Relaxed crystal structures

EuPb2Bi (P4/mmm), relaxed in r2SCAN+rVV10:
{"group": "P4/mmm", "cell": {"a": 4.835, "c": 5.107}, "sites": [["Eu", "1a", 0, 0, 0], ["Pb", "2e", 0, 0.5, 0.5], ["Bi", "1c", 0.5, 0.5, 0]]}

Ti4Al3Bi (P4/nmm), relaxed in r2SCAN+rVV10:
{"group": "P4/nmm", "origin": 2, "cell": {"a": 3.953, "c": 19.273}, "sites": [["Bi", "2c", 0.25, 0.25, 0.0674], ["Ti", "4f", 0.75, 0.25, 0.1829], ["Ti", "4f", 0.75, 0.25, 0.3939], ["Al", "2c", 0.25, 0.25, 0.2886], ["Al", "2c", 0.25, 0.25, 0.7112], ["Al", "2c", 0.25, 0.25, 0.5]]}

Ti2TaB4Bi (Pmmn), relaxed in r2SCAN+rVV10:
{"group": "Pmmn", "origin": 2, "cell": {"a": 3.082, "b": 3.251, "c": 19.853}, "sites": [["Bi", "2a", 0.25, 0.25, 0.0869], ["Ti", "2a", 0.25, 0.25, 0.8042], ["B", "2a", 0.25, 0.25, 0.2369], ["B", "2b", 0.25, 0.75, 0.721], ["Ti", "2b", 0.25, 0.75, 0.3239], ["B", "2b", 0.25, 0.75, 0.6317], ["B", "2a", 0.25, 0.25, 0.4152], ["Ta", "2a", 0.25, 0.25, 0.5461]]}

RbY2BiTe2 (P-3m1), relaxed in r2SCAN+rVV10:
{"group": "P-3m1", "cell": {"a": 4.472, "c": 12.089}, "sites": [["Rb", "1a", 0, 0, 0], ["Te", "2d", "1/3", "2/3", 0.2083], ["Y", "2d", "2/3", "1/3", 0.3482], ["Bi", "1b", 0, 0, 0.5]]}

Na2Y2BiTe2 (P-3m1), relaxed in r2SCAN+rVV10:
{"group": "P-3m1", "cell": {"a": 4.513, "c": 11.988}, "sites": [["Na", "2d", "2/3", "1/3", 0.0741], ["Te", "2d", "1/3", "2/3", 0.2014], ["Y", "2d", "2/3", "1/3", 0.3607], ["Bi", "1b", 0, 0, 0.5]]}

Hf2Tl3BBi2 (P-3m1), relaxed in r2SCAN+rVV10:
{"group": "P-3m1", "cell": {"a": 3.436, "c": 19.793}, "sites": [["B", "1a", 0, 0, 0], ["Hf", "2d", "1/3", "2/3", 0.0632], ["Bi", "2d", "2/3", "1/3", 0.1892], ["Tl", "2d", "1/3", "2/3", 0.3539], ["Tl", "1b", 0, 0, 0.5]]}

Hf2Tl3BBi2 (P-3m1), relaxed in r2SCAN+rVV10:
{"group": "P-3m1", "cell": {"a": 3.427, "c": 20.078}, "sites": [["B", "1a", 0, 0, 0], ["Hf", "2d", "1/3", "2/3", 0.0625], ["Bi", "2d", "2/3", "1/3", 0.1856], ["Tl", "2d", "2/3", "1/3", 0.3549], ["Tl", "1b", 0, 0, 0.5]]}

Hf8Hg3B4Bi5 (P-6m2), relaxed in r2SCAN+rVV10:
{"group": "P-6m2", "cell": {"a": 3.477, "c": 41.096}, "sites": [["Bi", "1a", 0, 0, 0], ["Hf", "2h", "1/3", "2/3", 0.0574], ["B", "2i", "2/3", "1/3", 0.0874], ["Hf", "2g", 0, 0, 0.1172], ["Bi", "2h", "1/3", "2/3", 0.1747], ["Hf", "2g", 0, 0, 0.2323], ["B", "2i", "2/3", "1/3", 0.2618], ["Hf", "2h", "1/3", "2/3", 0.2926], ["Bi", "2g", 0, 0, 0.3531], ["Hg", "2g", 0, 0, 0.4383], ["Hg", "1d", "1/3", "2/3", 0.5]]}

Hf8Hg3B4Bi5 (P-6m2), relaxed in r2SCAN+rVV10:
{"group": "P-6m2", "cell": {"a": 3.479, "c": 40.589}, "sites": [["Bi", "1a", 0, 0, 0], ["Hf", "2h", "1/3", "2/3", 0.0581], ["B", "2i", "2/3", "1/3", 0.0885], ["Hf", "2g", 0, 0, 0.1186], ["Bi", "2h", "1/3", "2/3", 0.1769], ["Hf", "2g", 0, 0, 0.2352], ["B", "2i", "2/3", "1/3", 0.265], ["Hf", "2h", "1/3", "2/3", 0.2963], ["Bi", "2g", 0, 0, 0.3574], ["Hg", "2i", "2/3", "1/3", 0.4366], ["Hg", "1d", "1/3", "2/3", 0.5]]}

Hf12Hg3Pb2B6Bi5 (P-6m2), relaxed in r2SCAN+rVV10:
{"group": "P-6m2", "cell": {"a": 3.499, "c": 52.75}, "sites": [["Bi", "1a", 0, 0, 0], ["Hf", "2h", "1/3", "2/3", 0.0445], ["B", "2i", "2/3", "1/3", 0.0677], ["Hf", "2g", 0, 0, 0.0909], ["Bi", "2h", "1/3", "2/3", 0.1354], ["Hf", "2g", 0, 0, 0.1799], ["B", "2i", "2/3", "1/3", 0.2031], ["Hf", "2h", "1/3", "2/3", 0.2263], ["Bi", "2g", 0, 0, 0.2709], ["Hf", "2h", "1/3", "2/3", 0.3159], ["B", "2i", "2/3", "1/3", 0.3387], ["Hf", "2g", 0, 0, 0.3621], ["Pb", "2h", "1/3", "2/3", 0.4095], ["Hg", "2i", "2/3", "1/3", 0.4575], ["Hg", "1b", 0, 0, 0.5]]}

Hf8Tl3Pb3B4Bi2 (P-6m2), relaxed in r2SCAN+rVV10:
{"group": "P-6m2", "cell": {"a": 3.445, "c": 42.067}, "sites": [["Pb", "1a", 0, 0, 0], ["Hf", "2h", "1/3", "2/3", 0.0582], ["B", "2i", "2/3", "1/3", 0.0876], ["Hf", "2g", 0, 0, 0.1171], ["Pb", "2h", "1/3", "2/3", 0.1751], ["Hf", "2g", 0, 0, 0.2334], ["B", "2i", "2/3", "1/3", 0.2626], ["Hf", "2h", "1/3", "2/3", 0.2925], ["Bi", "2g", 0, 0, 0.351], ["Tl", "2g", 0, 0, 0.4319], ["Tl", "1d", "1/3", "2/3", 0.5]]}

Hf12HgTl2Pb4B6Bi3 (P-6m2), relaxed in r2SCAN+rVV10:
{"group": "P-6m2", "cell": {"a": 3.456, "c": 56.258}, "sites": [["Bi", "1a", 0, 0, 0], ["Hf", "2h", "1/3", "2/3", 0.0424], ["B", "2i", "2/3", "1/3", 0.0641], ["Hf", "2g", 0, 0, 0.0862], ["Pb", "2h", "1/3", "2/3", 0.1295], ["Hf", "2g", 0, 0, 0.1729], ["B", "2i", "2/3", "1/3", 0.1948], ["Hf", "2h", "1/3", "2/3", 0.2168], ["Pb", "2g", 0, 0, 0.2602], ["Hf", "2h", "1/3", "2/3", 0.3036], ["B", "2i", "2/3", "1/3", 0.3255], ["Hf", "2g", 0, 0, 0.3477], ["Bi", "2h", "1/3", "2/3", 0.3913], ["Tl", "2h", "1/3", "2/3", 0.4516], ["Hg", "1b", 0, 0, 0.5]]}

Hf8Tl3Pb3B4Bi2 (Pmm2), no spin, relaxed in r2SCAN+rVV10:
{"group": "Pmm2", "cell": {"a": 3.465, "b": 41.219, "c": 5.994}, "sites": [["Pb", "1a", 0, 0, 0], ["Pb", "1c", 0.5, 0, 0.5001], ["Hf", "2g", 0, 0.0591, 0.3342], ["Hf", "2h", 0.5, 0.0592, 0.8332], ["B", "2g", 0, 0.0892, 0.6676], ["B", "2h", 0.5, 0.089, 0.1665], ["Hf", "2g", 0, 0.1189, 0.0024], ["Hf", "2h", 0.5, 0.1189, 0.4986], ["Pb", "2g", 0, 0.1774, 0.3351], ["Bi", "2h", 0.5, 0.1774, 0.8326], ["Hf", "2g", 0, 0.236, 0.0023], ["Hf", "2h", 0.5, 0.236, 0.4984], ["B", "2g", 0, 0.2654, 0.6676], ["B", "2h", 0.5, 0.2657, 0.1662], ["Hf", "2g", 0, 0.2958, 0.3345], ["Hf", "2h", 0.5, 0.2958, 0.8324], ["Bi", "2g", 0, 0.3544, 0.0039], ["Pb", "2h", 0.5, 0.3573, 0.5005], ["Tl", "2g", 0, 0.4327, -0.0553], ["Tl", "2h", 0.5, 0.4326, 0.4449], ["Tl", "1b", 0, 0.5, 0.2886], ["Tl", "1d", 0.5, 0.5, 0.7782]]}

Hf8Tl3Pb3B4Bi2 (Pmm2), no spin, relaxed in r2SCAN+rVV10:
{"group": "Pmm2", "cell": {"a": 3.475, "b": 40.613, "c": 6.007}, "sites": [["Pb", "1a", 0, 0, 0], ["Pb", "1c", 0.5, 0, 0.5], ["Hf", "2g", 0, 0.0599, 0.3342], ["Hf", "2h", 0.5, 0.06, 0.8331], ["B", "2g", 0, 0.0904, 0.6676], ["B", "2h", 0.5, 0.0902, 0.1665], ["Hf", "2g", 0, 0.1205, 0.0024], ["Hf", "2h", 0.5, 0.1205, 0.4986], ["Pb", "2g", 0, 0.1797, 0.3352], ["Bi", "2h", 0.5, 0.1798, 0.8326], ["Hf", "2g", 0, 0.2392, 0.0025], ["Hf", "2h", 0.5, 0.2391, 0.4985], ["B", "2g", 0, 0.269, 0.6677], ["B", "2h", 0.5, 0.2693, 0.1664], ["Hf", "2g", 0, 0.2998, 0.3341], ["Hf", "2h", 0.5, 0.2997, 0.8327], ["Bi", "2g", 0, 0.3594, 0.0036], ["Pb", "2h", 0.5, 0.3624, 0.5031], ["Tl", "2g", 0, 0.4311, 0.3704], ["Tl", "2h", 0.5, 0.4333, 0.8674], ["Tl", "1b", 0, 0.5, 0.701], ["Tl", "1d", 0.5, 0.5, 0.2128]]}

Hf12HgTl2Pb4B6Bi3 (P-6m2), relaxed in r2SCAN+rVV10:
{"group": "P-6m2", "cell": {"a": 3.462, "c": 55.471}, "sites": [["Bi", "1a", 0, 0, 0], ["Hf", "2h", "1/3", "2/3", 0.0429], ["B", "2i", "2/3", "1/3", 0.0649], ["Hf", "2g", 0, 0, 0.0873], ["Pb", "2h", "1/3", "2/3", 0.1312], ["Hf", "2g", 0, 0, 0.1752], ["B", "2i", "2/3", "1/3", 0.1974], ["Hf", "2h", "1/3", "2/3", 0.2197], ["Pb", "2g", 0, 0, 0.2636], ["Hf", "2h", "1/3", "2/3", 0.3076], ["B", "2i", "2/3", "1/3", 0.3297], ["Hf", "2g", 0, 0, 0.3523], ["Bi", "2h", "1/3", "2/3", 0.3964], ["Tl", "2g", 0, 0, 0.4526], ["Hg", "1f", "2/3", "1/3", 0.5]]}

Hf12HgTl2Pb4B6Bi3 (Pmm2), relaxed in r2SCAN+rVV10:
{"group": "Pmm2", "cell": {"a": 3.464, "b": 55.453, "c": 5.994}, "sites": [["Pb", "1a", 0, 0, 0], ["Pb", "1c", 0.5, 0, 0.5003], ["Hf", "2g", 0, 0.0439, 0.3342], ["Hf", "2h", 0.5, 0.044, 0.833], ["B", "2g", 0, 0.0663, 0.6676], ["B", "2h", 0.5, 0.0661, 0.1664], ["Hf", "2g", 0, 0.0884, 0.0023], ["Hf", "2h", 0.5, 0.0884, 0.4985], ["Pb", "2g", 0, 0.1318, 0.3349], ["Bi", "2h", 0.5, 0.1318, 0.8325], ["Hf", "2g", 0, 0.1753, 0.0023], ["Hf", "2h", 0.5, 0.1753, 0.4984], ["B", "2g", 0, 0.1973, 0.6676], ["B", "2h", 0.5, 0.1975, 0.1664], ["Hf", "2g", 0, 0.2198, 0.3342], ["Hf", "2h", 0.5, 0.2197, 0.8331], ["Pb", "2g", 0, 0.2636, 0.0001], ["Pb", "2h", 0.5, 0.2636, 0.5002], ["Hf", "2g", 0, 0.3076, 0.3337], ["Hf", "2h", 0.5, 0.3076, 0.8337], ["B", "2g", 0, 0.3298, 0.6671], ["B", "2h", 0.5, 0.3298, 0.1671], ["Hf", "2g", 0, 0.3523, 0.0005], ["Hf", "2h", 0.5, 0.3523, 0.5005], ["Bi", "2g", 0, 0.3965, 0.3338], ["Bi", "2h", 0.5, 0.3964, 0.8339], ["Tl", "2g", 0, 0.4526, -0.0013], ["Tl", "2h", 0.5, 0.4526, 0.4988], ["Hg", "1b", 0, 0.5, 0.6647], ["Hg", "1d", 0.5, 0.5, 0.1651]]}
